Relaxed surfaces of Ni3ZnN (Pm-3m)

Miller indices refer to the conventional cell with roughly a = 3.7 Å. A slab's termination, or an adsorbate's site, needn't be the most stable one. Unless it was free, the lattice is the bulk crystal's, which may come from another functional.

A (100) slab (4 N, 12 Ni and 4 Zn atoms), relaxed in r2SCAN with the first 10 atoms held:
20
Lattice="3.7247 0 0 0 3.7247 0 0 0 27.0164" pbc="T T F"
Zn 0 0 10.715
Ni 1.862 1.862 10.715
Ni 1.862 0 12.577
Ni 0 1.862 12.577
N 1.862 1.862 12.577
Zn 0 0 14.439
Ni 1.862 1.862 14.439
Ni 1.862 0 16.302
Ni 0 1.862 16.302
N 1.862 1.862 16.302
Zn 0 0 7.004
Ni 1.862 1.862 7.041
N 1.862 1.862 8.838
Ni 1.862 0 8.866
Ni 0 1.862 8.866
Zn 0 0 18.16
Ni 1.862 1.862 18.17
Ni 1.862 0 19.915
Ni 0 1.862 19.915
N 1.862 1.862 20.068

A (111) slab (12 N, 36 Ni and 12 Zn atoms), relaxed in r2SCAN:
60
Lattice="5.2675 0 0 0 9.1236 0 0 0 26.8827" pbc="T T F"
N 0 9.068 7.29
Ni 1.216 0.946 8.027
Ni 4.051 0.946 8.027
Zn 0 3.187 8.002
Ni 0 7.51 8.004
Zn 2.634 7.439 8.11
Ni 2.634 3.184 8.197
Ni 1.413 5.249 8.242
Ni 3.854 5.249 8.242
N 2.634 1.564 9.047
N 0 6.034 9.103
Ni 2.634 0.008 10.146
Zn 0 9.121 10.192
Ni 1.323 2.21 10.265
Ni 3.945 2.21 10.265
Zn 2.634 4.547 10.275
Ni 0 4.607 10.327
Ni 1.262 6.876 10.262
Ni 4.006 6.876 10.262
N 0 3.03 11.289
N 2.634 7.621 11.261
Ni 2.634 6.082 12.348
Ni 1.303 8.36 12.335
Ni 3.964 8.36 12.335
Ni 0 1.508 12.359
Zn 2.634 1.514 12.366
Ni 1.312 3.813 12.378
Ni 3.955 3.813 12.378
Zn 0 6.088 12.41
N 2.634 4.573 13.448
N 0 9.112 13.435
Ni 1.322 0.749 14.505
Ni 3.946 0.749 14.505
Zn 0 3.047 14.517
Ni 2.634 3.053 14.524
Ni 1.331 5.326 14.548
Ni 3.937 5.326 14.548
Ni 0 7.603 14.535
Zn 2.634 7.598 14.473
N 2.634 1.532 15.594
N 0 6.064 15.621
Zn 0 0.015 16.608
Ni 1.311 2.352 16.618
Ni 3.956 2.352 16.618
Ni 1.372 6.809 16.621
Ni 3.896 6.809 16.621
Ni 2.634 9.078 16.556
Ni 0 4.553 16.737
Zn 2.634 4.564 16.691
N 0 2.998 17.836
N 2.634 7.651 17.78
Ni 1.221 8.436 18.64
Ni 4.047 8.436 18.64
Ni 0 1.377 18.686
Zn 0 6.247 18.773
Zn 2.634 1.375 18.881
Ni 1.417 3.616 18.855
Ni 3.85 3.616 18.855
Ni 2.634 6.176 18.879
N 2.634 4.617 19.593

A (310) slab (18 N, 54 Ni and 18 Zn atoms), relaxed in r2SCAN:
90
Lattice="7.4494 0 0 0 11.7785 0 0 0 24.5807" pbc="T T F"
Ni 5.587 4.078 7.408
Ni 1.862 9.169 7.375
N 5.587 2.291 7.54
Zn 3.886 7.891 7.5
Zn 7.288 7.891 7.5
N 1.862 2.205 7.585
Ni 0.039 2.297 7.732
Ni 3.686 2.297 7.732
Ni 5.587 0.57 8.226
Ni 1.862 6.786 8.227
Ni 1.862 0.575 8.342
Ni 5.587 6.376 8.273
Zn 0.111 4.84 8.534
Zn 3.613 4.84 8.534
N 1.862 10.493 8.627
N 5.587 10.577 8.681
Ni 3.73 10.559 8.753
Ni 7.444 10.559 8.753
Ni 5.587 8.805 9.146
Ni 1.862 3.036 9.213
Ni 5.587 2.71 9.403
Ni 1.862 8.914 9.708
Zn 0.005 1.109 9.959
Zn 3.719 1.109 9.959
N 1.862 7.096 10.007
N 5.587 7.108 9.965
Ni 3.737 7.088 10.061
Ni 7.437 7.088 10.061
Ni 1.862 5.281 10.319
Ni 5.587 11.141 10.483
Ni 1.862 11.187 10.538
Ni 5.587 5.344 10.605
Ni 0.008 3.517 11.03
N 1.862 3.543 11.031
Ni 3.717 3.517 11.03
N 5.587 3.543 11.032
Zn 3.781 9.435 11.174
Zn 7.393 9.435 11.174
Ni 1.862 1.766 11.661
Ni 5.587 1.772 11.725
Ni 1.862 7.61 11.796
Ni 5.587 7.645 11.782
Ni 0 0 12.29
N 1.862 0.009 12.295
Ni 3.725 0 12.29
Zn 0 5.889 12.29
Zn 3.725 5.889 12.29
N 5.587 11.769 12.286
Ni 1.862 4.133 12.798
Ni 5.587 4.168 12.784
Ni 1.862 10.006 12.856
Ni 5.587 10.013 12.919
Zn 0.057 2.344 13.406
Zn 3.668 2.344 13.406
N 1.862 8.235 13.549
N 5.587 8.236 13.55
Ni 3.733 8.262 13.55
Ni 7.441 8.262 13.55
Ni 5.587 0.591 14.043
Ni 1.862 6.435 13.975
Ni 1.862 0.638 14.098
Ni 5.587 6.498 14.262
Ni 0.012 4.69 14.52
Ni 3.713 4.69 14.52
N 1.862 4.67 14.616
N 5.587 4.683 14.574
Zn 3.73 10.67 14.622
Zn 7.444 10.67 14.622
Ni 5.587 2.864 14.873
Ni 1.862 9.069 15.178
Ni 1.862 2.974 15.435
Ni 5.587 8.742 15.368
Ni 0.005 1.22 15.828
Ni 3.719 1.22 15.828
N 1.862 1.201 15.9
N 5.587 1.285 15.954
Zn 3.836 6.939 16.047
Zn 7.338 6.939 16.047
Ni 5.587 11.203 16.239
Ni 1.862 5.402 16.308
Ni 5.587 4.993 16.354
Ni 1.862 11.208 16.355
Ni 3.763 9.482 16.849
Ni 7.411 9.482 16.849
N 1.862 9.488 17.041
N 5.587 9.573 16.996
Zn 0.161 3.887 17.08
Zn 3.563 3.887 17.08
Ni 5.587 2.61 17.206
Ni 1.862 7.7 17.173

A (211) slab (7 N, 21 Ni and 7 Zn atoms), relaxed in r2SCAN with the first 12 atoms held:
35
Lattice="5.2675 0 0 0 6.4514 0 0 0 24.6242" pbc="T T F"
Ni 1.317 2.15 10.792
Ni 3.951 2.15 10.792
N 0 1.075 11.552
Zn 0 4.301 11.552
Ni 2.634 4.301 11.552
Ni 1.317 0 12.312
Ni 3.951 0 12.312
Ni 0 2.15 13.072
Zn 2.634 2.15 13.072
N 2.634 5.376 13.072
Ni 1.317 4.301 13.833
Ni 3.951 4.301 13.833
Ni 0 4.285 7.146
Zn 2.634 4.434 7.171
Ni 1.404 0.069 7.948
Ni 3.863 0.069 7.948
Zn 0 2.127 8.323
Ni 2.634 2.151 8.454
N 0 5.458 8.457
Ni 1.274 4.261 9.317
Ni 3.994 4.261 9.317
N 2.634 3.194 9.998
Zn 2.634 0.009 10.066
Ni 0 6.352 10.117
Zn 0 0.045 14.534
Ni 2.634 0.107 14.53
N 0 3.183 14.644
Ni 1.386 2.242 15.423
Ni 3.882 2.242 15.423
Zn 2.634 4.303 16.054
Ni 0 4.383 16.119
N 2.634 1.117 16.166
Ni 1.371 6.325 16.661
Ni 3.896 6.325 16.661
N 0 5.593 17.412

A (111) slab (6 N, 18 Ni and 6 Zn atoms), relaxed in r2SCAN with the first 10 atoms held:
30
Lattice="5.2675 0 0 2.6338 4.5618 0 0 0 25.8075" pbc="T T F"
N 2.634 1.521 11.291
Ni 1.317 0.76 12.366
Ni 3.951 0.76 12.366
Ni 2.634 3.041 12.366
Zn 5.268 3.041 12.366
N 0 0 13.441
Zn 2.634 1.521 14.517
Ni 5.268 1.521 14.517
Ni 3.951 3.802 14.517
Ni 6.584 3.802 14.517
N 0 0 7.098
Zn 2.634 1.521 8.148
Ni 5.268 1.411 8.164
Ni 3.856 3.856 8.164
Ni 6.679 3.856 8.164
N 5.268 3.041 9.073
Ni 2.634 0.001 10.203
Ni 1.318 2.28 10.203
Ni 3.95 2.28 10.203
Zn 0 0 10.292
N 5.268 3.041 15.597
Zn 0 0 16.621
Ni 2.634 0.039 16.605
Ni 1.35 2.262 16.605
Ni 3.917 2.262 16.605
N 2.634 1.521 17.842
Ni 1.217 0.703 18.654
Ni 4.05 0.703 18.654
Ni 2.634 3.156 18.654
Zn 5.268 3.041 18.856

A (310) slab (9 N, 27 Ni and 9 Zn atoms), relaxed in r2SCAN with the first 20 atoms held:
45
Lattice="3.7247 0 0 0 11.7785 0 0 0 25.1696" pbc="T T F"
Ni 1.862 5.3 10.524
Ni 1.862 11.19 10.524
Ni 0 3.534 11.112
N 1.862 3.534 11.112
Zn 0 9.423 11.112
Ni 1.862 1.767 11.701
Ni 1.862 7.656 11.701
Ni 0 0 12.29
N 1.862 0 12.29
Zn 0 5.889 12.29
Ni 1.862 4.122 12.879
Ni 1.862 10.012 12.879
Zn 0 2.356 13.468
Ni 0 8.245 13.468
N 1.862 8.245 13.468
Ni 1.862 0.589 14.057
Ni 1.862 6.478 14.057
Ni 0 4.711 14.646
N 1.862 4.711 14.646
Zn 0 10.601 14.646
Ni 1.862 9.469 7.236
Zn 0 8.002 7.563
Ni 1.862 6.515 8.229
Ni 1.862 0.681 8.447
N 1.862 10.653 8.601
Zn 0 4.726 8.74
Ni 0 10.587 8.761
Ni 1.862 3.059 9.334
Ni 1.862 8.874 9.515
Zn 0 1.325 9.811
N 1.862 7.073 9.938
Ni 0 7.054 9.987
Ni 1.862 8.874 15.216
Ni 1.862 2.924 15.329
Ni 0 1.245 15.839
Zn 0 7.087 15.765
N 1.862 1.153 15.86
Ni 1.862 11.159 16.289
Ni 1.862 5.277 16.472
Zn 0 3.636 16.862
Ni 0 9.391 16.882
N 1.862 9.484 17.031
Ni 1.862 7.659 17.392
Ni 0 5.955 17.999
N 1.862 6.026 18.149

A (221) slab (18 N, 54 Ni and 18 Zn atoms), relaxed in r2SCAN:
90
Lattice="5.2675 0 0 0 15.8025 0 0 0 25.1541" pbc="T T F"
Zn 2.634 14.77 7.184
Ni 0 14.916 7.289
N 0 0.843 7.714
N 2.634 8.888 7.678
Ni 1.431 4.713 7.777
Ni 3.836 4.713 7.777
Ni 1.205 12.866 7.819
Ni 4.063 12.866 7.819
Zn 2.634 2.654 8.212
Zn 0 10.711 8.197
Ni 0 2.537 8.297
Ni 2.634 10.559 8.264
Ni 1.385 0.537 8.826
Ni 3.882 0.537 8.826
N 0 4.363 8.774
Ni 1.316 8.593 8.794
Ni 3.951 8.593 8.794
N 2.634 12.344 8.821
Zn 2.634 6.234 9.265
Ni 0 6.11 9.453
Zn 0 14.076 9.61
Ni 2.634 14.01 9.693
N 0 7.892 9.937
Ni 1.233 3.906 10.18
Ni 4.035 3.906 10.18
Ni 1.37 11.841 10.177
Ni 3.897 11.841 10.177
N 2.634 15.795 10.157
Ni 2.634 1.751 10.711
Ni 0 9.657 10.683
Zn 2.634 9.658 10.724
Zn 0 1.708 10.769
Ni 1.323 7.415 11.188
Ni 3.944 7.415 11.188
N 2.634 3.514 11.309
N 0 11.414 11.333
Ni 1.317 15.342 11.413
Ni 3.951 15.342 11.413
Zn 0 5.283 11.936
Ni 2.634 5.277 11.9
Ni 0 13.17 12.021
Zn 2.634 13.179 12.076
N 2.634 7.04 12.471
Ni 1.317 3.073 12.577
Ni 3.951 3.073 12.577
Ni 1.317 10.974 12.577
Ni 3.951 10.974 12.577
N 0 14.908 12.683
Zn 0 8.769 13.078
Ni 2.634 8.778 13.134
Zn 2.634 0.862 13.218
Ni 0 0.868 13.255
Ni 1.317 6.606 13.741
Ni 3.95 6.606 13.741
N 0 2.631 13.845
N 2.634 10.534 13.821
Ni 1.31 14.533 13.966
Ni 3.957 14.533 13.966
Ni 0 4.394 14.443
Zn 2.634 4.438 14.385
Zn 0 12.29 14.43
Ni 2.634 12.291 14.471
Ni 1.401 2.239 14.974
Ni 3.866 2.239 14.974
N 0 6.153 14.997
Ni 1.264 10.107 14.977
Ni 4.004 10.107 14.977
N 2.634 14.056 15.217
Ni 0 7.938 15.461
Zn 2.634 7.872 15.544
Ni 2.634 0.036 15.701
Zn 0 15.714 15.889
Ni 1.248 5.608 16.328
Ni 4.019 5.608 16.328
N 0 9.604 16.333
N 2.634 1.782 16.38
Ni 1.318 13.355 16.36
Ni 3.95 13.355 16.36
Zn 0 3.491 16.942
Ni 2.634 3.608 16.857
Ni 0 11.389 16.89
Zn 2.634 11.237 16.957
Ni 1.429 9.082 17.335
Ni 3.839 9.082 17.335
Ni 1.202 1.433 17.377
Ni 4.065 1.433 17.377
N 2.634 5.303 17.44
N 0 13.06 17.476
Ni 2.634 7.032 17.866
Zn 0 7.178 17.97

A (221) slab (9 N, 27 Ni and 9 Zn atoms), relaxed in r2SCAN with the first 20 atoms held:
45
Lattice="5.2675 0 0 2.6338 7.9013 0 0 0 24.5333" pbc="T T F"
Zn 2.634 6.145 10.094
Ni 5.268 6.145 10.094
N 2.634 0 10.715
Ni 1.317 3.951 10.715
Ni 3.951 3.951 10.715
Ni 2.634 1.756 11.335
Zn 5.268 1.756 11.335
N 2.634 3.512 11.956
Ni 3.951 7.462 11.956
Ni 6.584 7.462 11.956
Ni 2.634 5.268 12.577
Zn 5.268 5.268 12.577
Ni 1.317 3.073 13.198
Ni 3.951 3.073 13.198
N 2.634 7.023 13.198
Zn 2.634 0.878 13.819
Ni 5.268 0.878 13.819
N 5.268 2.634 14.439
Ni 3.951 6.584 14.439
Ni 6.584 6.584 14.439
Ni 1.436 1.262 7.191
Ni 3.832 1.262 7.191
N 2.634 5.315 7.176
Zn 5.268 7.089 7.595
Ni 2.634 6.989 7.682
N 5.268 0.926 8.189
Ni 4.004 4.942 8.167
Ni 6.531 4.942 8.167
Zn 2.634 2.718 8.762
Ni 5.268 2.644 8.875
N 5.268 4.39 9.447
Ni 1.246 0.424 9.569
Ni 4.021 0.424 9.569
Ni 5.268 4.425 14.922
Zn 2.634 4.352 14.984
Ni 1.245 2.007 15.749
Ni 4.022 2.007 15.749
N 5.268 6.136 15.778
Ni 2.634 0.019 16.301
Zn 2.634 7.75 16.351
Ni 3.841 5.564 16.77
Ni 6.694 5.564 16.77
N 2.634 1.737 16.864
Ni 2.634 3.48 17.26
Zn 5.268 3.638 17.375
